Relaxed structures from a DFT study of these cases:
- a Si dangling bond (backed by three Si) with added F near the interface of SiO2 on Si(001) (model 3)
- a Si dangling bond (backed by three Si) near the interface of SiO2 on Si(001) (model 3)

They can include metastable forms and reference structures, such as a clean host or a free molecule. Learned potentials proposed many of the starting structures, and made any amorphous part.

A periodic cell (FH5O69Si133), relaxed in r2SCAN:
208
Lattice="10.8886 0 0 0 10.8886 0 0.5359 0.1607 30.0152" pbc="T T T"
O 2.813 8.194 0.147
O 8.322 2.704 0.238
Si 4.407 4.113 0.632
Si 1.659 7.098 0.594
Si 3.927 9.322 0.619
Si 1.285 1.294 0.718
Si 7.248 1.565 0.767
Si 9.437 3.772 0.823
Si 7.445 7.425 0.795
Si 9.164 9.127 0.761
Si 2.821 5.415 1.844
Si 8.312 5.52 1.945
Si 2.83 0.041 1.967
Si 0.102 8.211 1.969
Si 5.559 8.223 1.966
Si 5.678 2.774 2.055
Si 8.302 10.86 2.105
Si 0.039 2.621 2.18
Si 4.228 1.391 3.328
Si 1.487 4.093 3.318
Si 4.211 6.765 3.272
Si 1.461 9.573 3.349
Si 6.984 4.168 3.396
Si 9.703 6.799 3.364
Si 6.843 9.577 3.418
Si 9.629 1.277 3.53
Si 2.848 8.158 4.644
Si 2.854 2.744 4.692
Si 0.153 5.439 4.73
Si 5.558 5.472 4.723
Si 8.278 8.173 4.694
Si 5.529 0.049 4.771
Si 8.289 2.747 4.766
Si 0.145 10.851 4.818
Si 1.503 1.381 6.093
Si 6.912 1.4 6.117
Si 4.207 4.099 6.077
Si 9.679 4.083 6.103
Si 1.51 6.819 6.067
Si 6.928 6.827 6.084
Si 4.173 9.522 6.068
Si 9.63 9.5 6.114
Si 8.296 5.448 7.433
Si 2.857 5.462 7.447
Si 11.015 8.149 7.443
Si 5.558 8.19 7.441
Si 2.837 10.89 7.445
Si 0.138 2.721 7.467
Si 5.558 2.754 7.461
Si 8.283 10.904 7.455
Si 4.196 1.377 8.79
Si 9.65 1.365 8.832
Si 1.504 4.085 8.81
Si 6.941 4.1 8.816
Si 4.215 6.823 8.824
Si 9.664 6.789 8.8
Si 1.469 9.529 8.805
Si 6.908 9.554 8.812
Si 8.283 8.157 10.124
Si 2.867 2.731 10.175
Si 8.286 2.736 10.195
Si 11.022 5.427 10.161
Si 5.59 5.459 10.179
Si 2.837 8.188 10.178
Si 5.542 10.934 10.16
Si 11.012 10.88 10.182
Si 1.512 1.358 11.524
Si 6.873 1.401 11.55
Si 4.241 4.091 11.543
Si 1.496 6.775 11.521
Si 6.957 6.818 11.538
Si 9.618 9.498 11.498
Si 4.186 9.59 11.528
Si 9.673 4.091 11.552
Si 10.954 8.089 12.834
Si 5.575 8.225 12.822
Si 8.209 10.846 12.814
Si 11.054 2.711 12.87
Si 2.903 5.454 12.897
Si 8.318 5.456 12.926
Si 5.56 2.777 12.992
Si 2.846 10.928 12.954
Si 9.592 1.314 14.076
Si 1.425 9.436 14.132
Si 1.56 4.058 14.236
Si 4.277 6.893 14.211
Si 9.659 6.794 14.338
Si 6.883 9.527 14.263
Si 4.2 1.413 14.387
Si 6.966 4.161 14.352
Si 10.881 10.752 15.392
Si 8.375 2.678 15.542
Si 2.81 8.177 15.525
Si 11.098 5.392 15.6
Si 5.762 5.762 15.659
Si 8.261 8.199 15.65
Si 5.577 10.905 15.685
Si 3.046 2.977 15.765
O 1.067 0.89 16.091
Si 10.109 3.645 16.794
Si 7.262 1.152 16.936
Si 4.216 4.633 16.877
Si 1.788 6.566 16.898
Si 3.996 9.632 16.896
Si 9.403 9.762 16.918
Si 0.823 2.005 17.242
O 2.337 2.606 17.257
Si 6.91 7.135 17.261
O 3.01 5.612 17.435
O 8.344 10.911 17.448
H 3.087 10.564 17.621
O 6.744 1.995 18.236
O 5.008 4.01 18.156
H 9.711 4.02 18.163
O 1.072 7.215 18.208
O 9.988 8.999 18.25
Si 5.372 8.535 18.389
O 11.197 1.197 18.547
Si 6.305 3.406 18.895
O 7.551 4.455 18.91
O 9.557 6.435 18.949
Si 10.614 7.675 18.961
Si 7.98 6.022 19.132
O 5.984 9.816 19.243
O 4.766 7.51 19.532
Si 10.92 1.215 20.136
O 5.844 3.123 20.402
O 9.329 1.152 20.495
O 11.039 8.107 20.46
O 0.668 2.584 20.679
O 7.716 6.321 20.722
Si 5.653 10.39 20.73
O 0.704 10.754 20.747
O 4.673 0.782 20.77
O 3.258 2.945 21.026
Si 4.56 7.654 21.14
Si 4.722 2.332 21.247
O 1.589 4.947 21.406
Si 10.941 9.419 21.403
O 7.043 10.868 21.375
O 3.036 7.247 21.487
O 4.918 9.188 21.543
Si 8.6 0.234 21.628
Si 1.781 3.328 21.574
O 9.362 9.695 21.662
O 5.515 6.666 21.981
Si 7.013 6.101 22.173
Si 2.332 6.054 22.324
O 6.995 4.541 22.633
O 5.221 2.508 22.781
O 0.806 9.151 22.797
O 8.752 0.963 23.053
O 1.517 2.809 23.078
O 3.477 5.224 23.114
O 1.348 6.674 23.439
O 7.716 6.954 23.359
Si 6.218 3.49 23.605
H 1.978 3.213 23.82
Si 0.673 8.043 23.964
O 10.023 7.733 24.253
Si 8.096 1.194 24.504
O 7.223 2.557 24.458
O 5.356 4.36 24.666
Si 3.929 5.106 24.652
Si 8.585 7.207 24.701
O 7.185 10.789 24.908
O 2.768 4.181 25.317
O 4.038 6.567 25.32
O 1.359 8.587 25.303
O 9.326 1.402 25.532
O 8.73 5.803 25.513
O 7.957 8.356 25.664
O 5.439 8.818 25.716
Si 6.884 9.545 25.916
H 2.823 10.579 25.853
O 0.776 2.656 26.137
Si 4.547 7.647 26.418
Si 2.149 9.418 26.443
Si 10.175 2.213 26.633
Si 2.038 3.546 26.61
O 9.392 3.595 26.967
Si 8.969 5.164 26.982
O 3.257 8.388 27.065
O 3.104 2.594 27.36
O 5.246 4.156 27.427
O 6.928 10.183 27.412
O 5.406 6.816 27.517
O 1.615 4.77 27.569
O 1.104 9.943 27.567
O 5.378 1.446 27.742
O 10.166 6.015 27.706
O 7.588 5.262 27.797
O 10.37 1.184 27.879
Si 4.559 2.81 28.024
Si 6.022 5.433 28.095
Si 6.154 0.224 28.485
Si 0.573 5.517 28.549
Si 11.034 10.762 28.578
F 7.628 7.45 29.243
O 9.92 9.747 29.193
O 1.377 6.716 29.282
O 5.096 10.186 29.296
O 7.215 0.912 29.487
O 4.42 3.097 29.615
O 10.924 4.434 29.615
H 2.338 2.407 29.748
O 5.773 5.35 29.707
O 0.969 0.336 29.888

A periodic cell (FH5O69Si133), relaxed in HSE06:
208
Lattice="10.8886 0 0 0 10.8886 0 0.5359 0.1607 30.0152" pbc="T T T"
O 2.822 8.185 0.178
O 8.319 2.705 0.272
Si 4.416 4.115 0.643
Si 1.669 7.089 0.618
Si 3.933 9.313 0.646
Si 1.292 1.284 0.735
Si 7.25 1.562 0.789
Si 7.461 7.425 0.834
Si 9.18 9.13 0.786
Si 9.437 3.769 0.851
Si 2.835 5.414 1.865
Si 2.827 0.027 1.989
Si 8.318 5.515 1.977
Si 0.11 8.203 1.989
Si 5.566 8.219 1.991
Si 5.676 2.769 2.069
Si 8.306 10.858 2.125
Si 0.045 2.613 2.194
Si 4.227 1.385 3.341
Si 1.494 4.088 3.329
Si 4.218 6.762 3.293
Si 6.982 4.163 3.412
Si 9.71 6.796 3.384
Si 1.463 9.564 3.369
Si 6.849 9.575 3.434
Si 9.633 1.274 3.546
Si 2.856 2.739 4.702
Si 0.161 5.434 4.739
Si 5.561 5.468 4.738
Si 2.852 8.152 4.659
Si 8.282 8.17 4.705
Si 5.53 0.047 4.781
Si 8.29 2.743 4.775
Si 0.147 10.846 4.831
Si 1.505 1.377 6.1
Si 6.914 1.397 6.122
Si 4.208 4.094 6.085
Si 9.682 4.08 6.107
Si 1.514 6.814 6.075
Si 6.931 6.824 6.092
Si 4.176 9.519 6.075
Si 9.631 9.497 6.122
Si 8.299 5.444 7.434
Si 11.017 8.144 7.443
Si 5.559 8.187 7.443
Si 2.839 10.886 7.447
Si 0.139 2.718 7.469
Si 5.56 2.75 7.463
Si 2.859 5.457 7.451
Si 8.284 10.9 7.457
Si 4.198 1.374 8.787
Si 9.649 1.363 8.83
Si 1.503 4.082 8.808
Si 6.942 4.097 8.813
Si 4.216 6.821 8.822
Si 9.665 6.786 8.797
Si 1.47 9.525 8.8
Si 6.909 9.552 8.811
Si 8.284 8.153 10.116
Si 2.868 2.728 10.166
Si 8.285 2.732 10.189
Si 11.023 5.426 10.155
Si 5.591 5.456 10.17
Si 2.835 8.185 10.171
Si 5.543 10.932 10.154
Si 11.012 10.877 10.173
Si 1.512 1.353 11.509
Si 6.872 1.399 11.542
Si 4.241 4.088 11.528
Si 9.67 4.089 11.538
Si 1.496 6.774 11.513
Si 6.956 6.816 11.524
Si 9.619 9.495 11.485
Si 4.183 9.589 11.515
Si 11.052 2.708 12.846
Si 10.953 8.09 12.821
Si 5.572 8.222 12.802
Si 8.209 10.839 12.799
Si 2.905 5.451 12.879
Si 8.314 5.454 12.907
Si 2.844 10.925 12.937
Si 5.556 2.775 12.977
Si 9.594 1.313 14.051
Si 1.425 9.438 14.117
Si 1.556 4.054 14.208
Si 4.276 6.891 14.191
Si 6.877 9.522 14.241
Si 6.96 4.163 14.329
Si 9.651 6.793 14.315
Si 4.194 1.409 14.368
Si 10.872 10.751 15.371
Si 8.371 2.675 15.505
Si 2.811 8.174 15.504
Si 11.096 5.391 15.561
Si 5.757 5.76 15.639
Si 8.241 8.186 15.629
Si 3.032 2.972 15.74
Si 5.574 10.9 15.66
O 1.044 0.871 16.105
Si 10.101 3.65 16.749
Si 4.206 4.627 16.846
Si 7.259 1.154 16.9
Si 1.781 6.559 16.865
Si 4 9.627 16.876
Si 9.385 9.753 16.879
Si 0.808 2.013 17.226
O 2.322 2.606 17.225
Si 6.899 7.127 17.251
O 3.002 5.607 17.398
O 8.336 10.908 17.405
H 3.089 10.56 17.592
O 5.007 4.009 18.119
H 9.688 4.044 18.108
O 6.743 2.005 18.192
O 1.054 7.202 18.168
O 9.979 8.987 18.2
Si 5.366 8.533 18.381
O 11.179 1.251 18.553
Si 6.298 3.405 18.865
O 7.541 4.454 18.894
O 9.546 6.44 18.936
Si 10.606 7.676 18.926
Si 7.975 6.015 19.124
O 5.973 9.814 19.232
O 4.766 7.514 19.528
Si 10.911 1.239 20.14
O 5.827 3.114 20.365
O 11.043 8.127 20.413
O 9.326 1.172 20.511
O 0.662 2.594 20.705
O 7.72 6.303 20.715
Si 5.649 10.389 20.716
O 0.695 10.767 20.723
O 4.667 0.778 20.757
O 3.251 2.94 21.027
Si 4.569 7.657 21.135
Si 4.717 2.327 21.227
O 1.595 4.947 21.432
Si 10.935 9.428 21.366
O 7.041 10.868 21.353
O 3.051 7.237 21.486
O 4.916 9.193 21.534
Si 8.595 0.23 21.619
Si 1.784 3.329 21.591
O 9.356 9.694 21.619
O 5.537 6.687 21.978
Si 7.026 6.101 22.17
Si 2.34 6.061 22.335
O 6.981 4.545 22.633
O 5.228 2.503 22.753
O 0.79 9.156 22.762
O 8.744 0.919 23.061
O 1.534 2.802 23.091
O 3.479 5.238 23.133
O 1.355 6.7 23.435
O 7.748 6.939 23.354
Si 6.211 3.481 23.592
H 1.978 3.217 23.835
Si 0.676 8.07 23.948
O 10.035 7.755 24.265
O 7.223 2.546 24.431
Si 8.094 1.187 24.505
O 5.341 4.324 24.664
Si 3.931 5.097 24.666
Si 8.601 7.214 24.702
O 7.18 10.797 24.939
O 2.759 4.191 25.333
O 4.068 6.551 25.335
O 1.376 8.644 25.265
O 9.327 1.419 25.521
O 8.758 5.821 25.524
O 7.954 8.361 25.653
O 5.442 8.812 25.746
Si 6.883 9.545 25.935
H 2.848 10.599 25.898
O 0.78 2.654 26.157
Si 4.548 7.637 26.434
Si 2.153 9.428 26.442
Si 10.174 2.212 26.633
Si 2.04 3.546 26.626
O 9.396 3.597 26.967
Si 8.982 5.168 26.988
O 3.243 8.371 27.053
O 3.116 2.601 27.367
O 5.27 4.144 27.441
O 6.923 10.179 27.432
O 5.393 6.806 27.543
O 1.614 4.755 27.597
O 1.095 9.932 27.563
O 10.177 6.005 27.725
O 5.374 1.439 27.778
O 7.594 5.275 27.788
O 10.36 1.167 27.865
Si 4.566 2.811 28.04
Si 6.032 5.428 28.106
Si 6.157 0.219 28.512
Si 0.577 5.507 28.574
Si 11.037 10.759 28.577
O 9.937 9.748 29.221
O 1.388 6.696 29.312
F 7.651 7.44 29.285
O 5.109 10.182 29.331
O 7.218 0.91 29.509
O 4.414 3.113 29.625
O 10.918 4.437 29.644
O 5.792 5.338 29.717
H 2.378 2.403 29.792
O 0.983 0.353 29.87
